Relaxed point defects in SbCd20Li3Se24 (R3)

Each is one defect in a periodic cell, named by the atoms that it adds and removes. Nearby atoms may have rearranged, and its site needn't be the most stable one. Unless it was free, the lattice is the bulk crystal's, which may come from another functional.

One interstitial Ag atom (AgCd20Li3SbSe24, net moment 1 μB), relaxed in r2SCAN+rVV10 with the lattice free:
49
Lattice="-7.4356 4.3015 7.0004 -7.453 -4.316 -7.01 0.0135 -0.0013 21.0164" pbc="T T T"
Se -7.422 -4.275 -4.403
Se -8.677 -2.137 -0.904
Cd -7.432 -4.29 -0.003
Cd -3.892 -2.035 -0.017
Cd -7.409 -0.001 0.064
Se -3.758 -2.121 2.635
Se -7.337 -0.055 2.682
Cd -8.743 -2.122 3.439
Cd -12.206 -0.014 3.429
Li -4.982 -0.031 3.498
Se -4.887 -0.026 5.991
Se -8.713 -2.13 6.13
Se -12.369 -0.017 6.096
Se -8.691 2.084 6.126
Cd -7.237 -0.113 7.021
Cd -3.727 -2.108 7.097
Cd -3.673 2.007 7.084
Ag -9.948 -0.032 8.548
Se -0.029 -0.003 9.646
Se -3.779 -2.077 9.706
Se -7.395 -0.02 9.674
Se -3.789 2.031 9.681
Cd -8.681 -2.224 10.459
Cd -12.457 -0.017 10.543
Li -4.958 -0.025 10.49
Cd -8.699 2.134 10.524
Se -4.985 -0.057 12.987
Se -8.669 2.153 13.141
Se -8.707 -2.12 13.178
Se -12.363 0.001 13.176
Cd -0.008 0.001 13.972
Cd -3.796 2.017 13.977
Cd -3.699 -2.022 14.12
Cd -7.322 0.095 14.11
Se -3.764 -2.035 16.725
Se -7.317 0.029 16.696
Se -3.753 2.102 16.663
Cd -12.311 -0.025 17.354
Cd -8.744 -1.982 17.462
Li -4.962 0.014 17.514
Cd -8.72 2.102 17.476
Se -4.987 0.055 20.004
Se -12.35 -0.015 20.15
Se -8.691 2.125 20.15
Cd -3.854 2.094 21.147
Se -7.407 4.26 23.649
Se -3.758 2.017 23.742
Cd -8.681 2.046 24.339
Sb -7.414 4.288 27.972
